Relaxed structures from a DFT study of these cases:
- the reaction La* + Cl* + Hacac(g) → La(acac)* + HCl(g) at a top La atom (originally bonded to 8 Cl) on LaCl3(10-10)
- the reaction La(acac)* + 2 Cl* → La vacancy + LaCl2(acac)(g) at a top La atom (originally bonded to 8 Cl) on LaCl3(10-10)
- the reaction La* + 3 Cl* → La vacancy + LaCl3(g) at a top La atom (originally bonded to 8 Cl) on LaCl3(10-10)
- the reaction La* + 3 Cl* + Hacac(g) → La vacancy + LaCl2(acac)(g) + HCl(g) at a top La atom (originally bonded to 8 Cl) on LaCl3(10-10)
- the etch reaction LaCl3(s) + Hacac(g) → LaCl2(acac)(g) + HCl(g) of bulk LaCl3 (P63/m)
- a top La atom (originally bonded to 8 Cl) carrying 1 acac (the surface has 1 Cl fewer) on LaCl3(10-10)

They can include metastable forms and reference structures, such as a clean host or a free molecule. Learned potentials proposed many of the starting structures, and made any amorphous part.

A slab (C5Cl71H7La24O2), relaxed in r2SCAN+rVV10 with the first 24 atoms held:
109
Lattice="14.9225 0 0 7.4612 13.1115 0 0 0 32.5" pbc="T T F"
Cl 4.605 1.092 6.001
Cl 12.065 1.092 6
Cl 4.604 5.463 6
Cl 12.065 5.463 6
Cl 12.065 9.834 6
Cl 19.526 9.833 6.001
Cl 1.692 1.092 7.381
Cl 9.152 1.092 7.381
Cl 9.153 5.463 7.381
Cl 16.614 5.463 7.381
Cl 9.153 9.833 7.381
Cl 16.614 9.833 7.381
La 3.735 3.277 7.649
La 11.196 3.277 7.649
La 11.196 7.648 7.649
La 18.657 7.647 7.649
La 11.196 12.018 7.649
La 18.657 12.018 7.649
Cl 6.613 3.278 7.957
Cl 14.074 3.277 7.956
Cl 6.613 7.648 7.957
Cl 14.074 7.648 7.956
Cl 14.074 12.018 7.957
Cl 21.535 12.018 7.956
Cl 4.503 1.096 9.484
Cl 11.953 1.091 9.478
Cl 4.503 5.459 9.484
Cl 11.954 5.464 9.478
Cl 11.958 9.838 9.487
Cl 19.419 9.827 9.487
La 7.436 1.1 9.773
La 14.882 1.1 9.771
La 7.437 5.457 9.775
La 14.882 5.455 9.771
La 7.427 9.834 9.765
La 14.888 9.832 9.764
Cl 1.932 3.277 9.97
Cl 9.405 3.278 9.97
Cl 9.399 7.645 9.973
Cl 16.852 7.638 9.971
Cl 9.391 12.028 9.972
Cl 16.859 12.021 9.972
Cl 6.307 3.279 11.395
Cl 13.715 3.278 11.382
Cl 6.301 7.627 11.382
Cl 13.728 7.64 11.373
Cl 13.76 12.039 11.378
Cl 21.189 12.025 11.373
Cl 16.09 9.816 12.45
Cl 1.123 1.127 12.477
Cl 8.661 1.117 12.499
Cl 8.662 5.439 12.502
Cl 16.046 5.428 12.477
Cl 8.628 9.849 12.452
Cl 20.441 9.801 13.827
Cl 12.979 9.863 13.823
Cl 5.533 1.115 13.889
Cl 12.942 1.1 13.906
Cl 5.534 5.441 13.892
Cl 12.942 5.454 13.909
La 7.503 3.278 14.127
La 14.852 3.276 14.133
La 14.915 7.628 14.061
La 7.504 7.65 14.075
La 7.453 12.037 14.062
La 14.964 12.015 14.067
Cl 17.857 7.571 14.315
Cl 10.397 12.096 14.313
Cl 2.916 3.278 14.365
Cl 10.415 7.689 14.37
Cl 17.876 11.975 14.369
Cl 10.353 3.279 14.663
Cl 15.752 9.798 15.848
Cl 8.291 9.871 15.85
Cl 8.279 1.025 15.942
Cl 0.793 1.11 15.913
Cl 15.713 5.443 15.914
Cl 8.282 5.527 15.956
La 18.644 9.732 16.126
La 11.185 9.937 16.122
La 3.693 1.121 16.18
La 3.689 5.433 16.181
La 11.169 0.945 16.327
La 11.174 5.61 16.331
Cl 5.764 3.277 16.51
Cl 5.757 7.629 16.467
Cl 13.231 7.725 16.465
Cl 20.691 11.943 16.464
Cl 13.221 12.039 16.463
Cl 13.061 3.274 16.617
Cl 17.746 7.578 17.828
Cl 10.291 12.089 17.828
Cl 2.834 3.277 17.865
Cl 10.343 7.983 17.879
Cl 17.807 11.689 17.885
O 10.335 1.867 18.226
O 10.383 4.703 18.256
H 8.285 0.268 18.914
C 9.437 2.039 19.123
H 8.398 6.35 19.068
C 9.5 4.541 19.169
C 9.035 3.293 19.585
C 8.786 0.827 19.708
C 8.931 5.76 19.818
H 9.547 0.161 20.117
H 9.737 6.395 20.187
H 8.278 3.298 20.355
H 8.067 1.087 20.481
H 8.254 5.507 20.63

A slab (C5Cl71H7La24O2), relaxed in r2SCAN+rVV10 with the first 24 atoms held:
109
Lattice="14.9225 0 0 7.4612 13.1115 0 0 0 32.5" pbc="T T F"
Cl 4.605 1.092 6.001
Cl 12.065 1.092 6
Cl 4.604 5.463 6
Cl 12.065 5.463 6
Cl 12.065 9.834 6
Cl 19.526 9.833 6.001
Cl 1.692 1.092 7.381
Cl 9.152 1.092 7.381
Cl 9.153 5.463 7.381
Cl 16.614 5.463 7.381
Cl 9.153 9.833 7.381
Cl 16.614 9.833 7.381
La 3.735 3.277 7.649
La 11.196 3.277 7.649
La 11.196 7.648 7.649
La 18.657 7.647 7.649
La 11.196 12.018 7.649
La 18.657 12.018 7.649
Cl 6.613 3.278 7.957
Cl 14.074 3.277 7.956
Cl 6.613 7.648 7.957
Cl 14.074 7.648 7.956
Cl 14.074 12.018 7.957
Cl 21.535 12.018 7.956
Cl 4.499 1.094 9.484
Cl 11.958 1.092 9.48
Cl 4.498 5.458 9.485
Cl 11.958 5.462 9.484
Cl 11.958 9.837 9.485
Cl 19.418 9.833 9.485
La 7.431 1.096 9.773
La 14.889 1.094 9.774
La 7.429 5.456 9.771
La 14.886 5.457 9.77
La 7.426 9.836 9.766
La 14.889 9.836 9.764
Cl 1.933 3.275 9.971
Cl 9.4 3.275 9.97
Cl 9.395 7.648 9.969
Cl 16.855 7.644 9.969
Cl 9.395 12.023 9.97
Cl 16.858 12.022 9.97
Cl 6.301 3.27 11.398
Cl 13.737 3.268 11.392
Cl 6.284 7.64 11.373
Cl 13.741 7.65 11.373
Cl 13.751 12.029 11.385
Cl 21.202 12.029 11.384
Cl 1.155 1.098 12.485
Cl 8.644 1.096 12.488
Cl 8.635 5.455 12.469
Cl 16.085 5.45 12.469
Cl 8.631 9.842 12.459
Cl 16.094 9.834 12.459
Cl 20.435 9.822 13.833
Cl 5.541 1.098 13.912
Cl 5.521 5.444 13.878
Cl 12.976 5.473 13.862
Cl 12.985 9.848 13.866
Cl 12.984 1.079 13.958
La 7.522 3.273 14.12
La 14.92 3.277 14.109
La 7.486 7.647 14.061
La 14.939 7.641 14.058
La 7.476 12.015 14.087
La 14.966 12.028 14.076
Cl 17.876 7.642 14.348
Cl 10.421 7.659 14.345
Cl 2.946 3.271 14.38
Cl 10.409 3.27 14.419
Cl 10.417 12.037 14.368
Cl 17.884 12.023 14.375
Cl 0.828 1.086 15.928
Cl 8.28 5.506 15.888
Cl 15.773 5.483 15.895
Cl 8.309 9.822 15.876
Cl 15.76 9.826 15.862
Cl 8.329 1.039 15.977
La 18.635 9.856 16.14
La 3.706 1.099 16.207
La 3.725 5.468 16.183
La 11.168 5.473 16.191
La 11.176 9.833 16.174
La 11.233 1.041 16.372
Cl 5.746 7.664 16.449
Cl 5.767 3.278 16.49
Cl 13.219 3.353 16.49
Cl 13.229 7.666 16.461
Cl 20.701 11.89 16.486
Cl 13.228 12.006 16.482
O 17.862 11.867 17.514
Cl 2.852 3.295 17.86
Cl 10.227 3.44 17.876
Cl 10.315 7.695 17.85
Cl 17.776 7.68 17.851
Cl 10.318 12.018 17.858
H 15.378 11.181 18.353
O 11.995 0.86 18.531
C 17.32 11.954 18.691
H 16.545 9.959 18.815
C 16.228 10.986 19.013
C 11.324 0.655 19.589
C 17.695 12.88 19.661
H 15.905 11.066 20.048
H 11.499 2.471 20.629
H 17.168 12.83 20.603
C 11.745 1.42 20.801
H 12.829 1.36 20.904
H 11.256 1.078 21.709

A slab (C5Cl71H7La24O2), relaxed in r2SCAN+rVV10 with the first 24 atoms held:
109
Lattice="14.9225 0 0 7.4612 13.1115 0 0 0 32.5" pbc="T T F"
Cl 4.605 1.092 6.001
Cl 12.065 1.092 6
Cl 4.604 5.463 6
Cl 12.065 5.463 6
Cl 12.065 9.834 6
Cl 19.526 9.833 6.001
Cl 1.692 1.092 7.381
Cl 9.152 1.092 7.381
Cl 9.153 5.463 7.381
Cl 16.614 5.463 7.381
Cl 9.153 9.833 7.381
Cl 16.614 9.833 7.381
La 3.735 3.277 7.649
La 11.196 3.277 7.649
La 11.196 7.648 7.649
La 18.657 7.647 7.649
La 11.196 12.018 7.649
La 18.657 12.018 7.649
Cl 6.613 3.278 7.957
Cl 14.074 3.277 7.956
Cl 6.613 7.648 7.957
Cl 14.074 7.648 7.956
Cl 14.074 12.018 7.957
Cl 21.535 12.018 7.956
Cl 4.502 1.095 9.486
Cl 11.955 1.092 9.48
Cl 4.502 5.46 9.486
Cl 11.955 5.463 9.479
Cl 11.957 9.84 9.486
Cl 19.418 9.827 9.486
La 7.435 1.098 9.777
La 14.885 1.095 9.768
La 7.435 5.457 9.778
La 14.885 5.459 9.768
La 7.426 9.831 9.764
La 14.887 9.835 9.764
Cl 1.932 3.277 9.968
Cl 9.403 3.277 9.974
Cl 9.399 7.643 9.974
Cl 16.854 7.643 9.968
Cl 9.393 12.023 9.969
Cl 16.86 12.023 9.974
Cl 6.306 3.278 11.399
Cl 13.723 3.278 11.377
Cl 6.299 7.628 11.388
Cl 13.732 7.65 11.366
Cl 13.761 12.038 11.388
Cl 21.193 12.016 11.367
Cl 1.142 1.109 12.465
Cl 8.656 1.112 12.509
Cl 8.657 5.444 12.509
Cl 16.065 5.446 12.465
Cl 8.621 9.845 12.453
Cl 16.082 9.821 12.453
Cl 5.537 1.108 13.899
Cl 12.955 1.069 13.866
Cl 5.537 5.447 13.9
Cl 12.955 5.487 13.866
Cl 20.439 9.805 13.851
Cl 12.979 9.861 13.851
La 7.501 3.277 14.131
La 14.882 3.278 14.1
La 14.924 7.642 14.058
La 7.497 7.651 14.091
La 7.462 12.025 14.058
La 14.958 12.016 14.091
Cl 17.865 7.596 14.33
Cl 10.406 7.721 14.347
Cl 17.868 11.945 14.347
Cl 10.404 12.069 14.33
Cl 2.927 3.278 14.363
Cl 10.374 3.278 14.609
Cl 0.805 1.091 15.894
Cl 15.727 5.464 15.894
Cl 15.74 9.791 15.863
Cl 8.278 9.876 15.863
Cl 8.307 1.062 15.972
Cl 8.307 5.493 15.972
La 11.2 0.953 16.248
La 3.693 1.113 16.186
La 3.693 5.443 16.187
La 11.201 5.602 16.249
La 18.626 9.752 16.16
La 11.165 9.914 16.16
Cl 5.75 3.278 16.504
Cl 13.169 3.278 16.463
Cl 5.752 7.63 16.477
Cl 13.217 7.719 16.486
Cl 20.678 11.948 16.485
Cl 13.213 12.036 16.476
Cl 17.741 7.587 17.848
Cl 10.28 12.08 17.848
Cl 2.817 3.278 17.857
Cl 10.255 7.899 17.852
Cl 17.716 11.768 17.852
O 11.077 1.856 18.322
O 11.074 4.699 18.324
C 11.448 2.026 19.533
C 11.442 4.529 19.535
H 12.573 0.25 19.815
H 12.556 6.311 19.824
C 11.589 3.277 20.138
H 10.9 0.126 20.306
C 11.765 0.791 20.316
C 11.751 5.764 20.321
H 10.882 6.424 20.312
H 11.906 3.277 21.171
H 12.058 1.01 21.339
H 12.043 5.544 21.345

A slab (C5Cl71H7La24O2), relaxed in r2SCAN+rVV10 with the first 24 atoms held:
109
Lattice="14.9225 0 0 7.4612 13.1115 0 0 0 32.5" pbc="T T F"
Cl 4.605 1.092 6.001
Cl 12.065 1.092 6
Cl 4.604 5.463 6
Cl 12.065 5.463 6
Cl 12.065 9.834 6
Cl 19.526 9.833 6.001
Cl 1.692 1.092 7.381
Cl 9.152 1.092 7.381
Cl 9.153 5.463 7.381
Cl 16.614 5.463 7.381
Cl 9.153 9.833 7.381
Cl 16.614 9.833 7.381
La 3.735 3.277 7.649
La 11.196 3.277 7.649
La 11.196 7.648 7.649
La 18.657 7.647 7.649
La 11.196 12.018 7.649
La 18.657 12.018 7.649
Cl 6.613 3.278 7.957
Cl 14.074 3.277 7.956
Cl 6.613 7.648 7.957
Cl 14.074 7.648 7.956
Cl 14.074 12.018 7.957
Cl 21.535 12.018 7.956
Cl 4.497 1.095 9.486
Cl 11.958 1.094 9.481
Cl 4.497 5.46 9.485
Cl 11.958 5.461 9.481
Cl 11.961 9.833 9.489
Cl 19.422 9.833 9.49
La 7.436 1.099 9.779
La 14.885 1.088 9.753
La 7.436 5.456 9.78
La 14.885 5.467 9.753
La 7.424 9.831 9.776
La 14.885 9.835 9.776
Cl 1.929 3.278 9.967
Cl 9.407 3.277 9.967
Cl 9.399 7.651 9.971
Cl 16.849 7.651 9.963
Cl 9.388 12.015 9.963
Cl 16.86 12.016 9.971
Cl 6.31 3.278 11.4
Cl 13.747 3.278 11.377
Cl 6.301 7.631 11.378
Cl 13.723 7.616 11.404
Cl 13.762 12.035 11.378
Cl 21.185 12.05 11.404
Cl 1.19 1.067 12.438
Cl 16.112 5.488 12.439
Cl 8.664 1.107 12.486
Cl 8.664 5.448 12.485
Cl 16.086 9.812 12.467
Cl 8.625 9.854 12.467
Cl 20.435 9.791 13.839
Cl 12.973 9.875 13.839
Cl 5.541 1.095 13.885
Cl 5.541 5.46 13.886
La 15.08 3.278 13.968
Cl 13.031 1.219 14.051
La 7.542 3.278 14.135
Cl 13.031 5.336 14.054
La 7.51 7.641 14.085
La 14.905 7.649 14.1
La 7.444 12.018 14.098
La 14.97 12.026 14.085
Cl 3.029 3.278 14.327
Cl 17.844 7.606 14.367
Cl 10.431 7.654 14.394
Cl 17.892 12.012 14.393
Cl 10.383 12.061 14.364
Cl 10.451 3.279 14.524
Cl 8.249 1.048 15.929
Cl 0.851 1.18 15.882
Cl 15.774 5.375 15.884
Cl 8.25 5.508 15.929
Cl 8.298 9.834 15.882
Cl 15.759 9.833 15.883
La 3.742 1.101 16.199
La 3.743 5.456 16.2
La 18.632 9.797 16.172
La 11.169 9.87 16.169
La 11.157 1.048 16.386
La 11.16 5.508 16.39
Cl 13.225 7.791 16.45
Cl 20.685 11.877 16.447
Cl 5.77 3.278 16.496
Cl 5.74 7.658 16.479
Cl 13.201 12.009 16.479
O 12.975 1.854 17.478
O 12.976 4.703 17.487
Cl 17.727 7.591 17.848
Cl 10.264 12.078 17.846
Cl 2.862 3.277 17.867
Cl 10.153 3.277 17.912
Cl 10.324 7.794 17.939
Cl 17.786 11.875 17.94
H 14.864 0.198 18.445
H 14.87 6.353 18.448
C 13.782 2.023 18.457
C 13.787 4.527 18.461
C 14.209 3.273 18.909
C 14.275 0.792 19.148
C 14.291 5.753 19.154
H 13.423 0.175 19.443
H 13.443 6.368 19.466
H 14.913 3.27 19.729
H 14.884 1.022 20.018
H 14.913 5.517 20.013

A molecule (C5Cl2H7LaO2), relaxed in r2SCAN+rVV10:
17
C5Cl2H7LaO2
La 0.684 2.693 -0.666
Cl 1.51 4.3 1.235
Cl 0.473 3.482 -3.158
O 1.551 0.55 -0.472
C 1.108 -0.605 -0.15
C 2.106 -1.719 -0.175
C -0.22 -0.863 0.212
C -1.239 0.096 0.272
C -2.622 -0.308 0.676
O -1.074 1.333 0.001
H 1.674 -2.677 0.101
H 2.925 -1.476 0.506
H 2.538 -1.785 -1.175
H -0.478 -1.881 0.464
H -2.706 -1.371 0.884
H -3.318 -0.032 -0.118
H -2.912 0.263 1.561
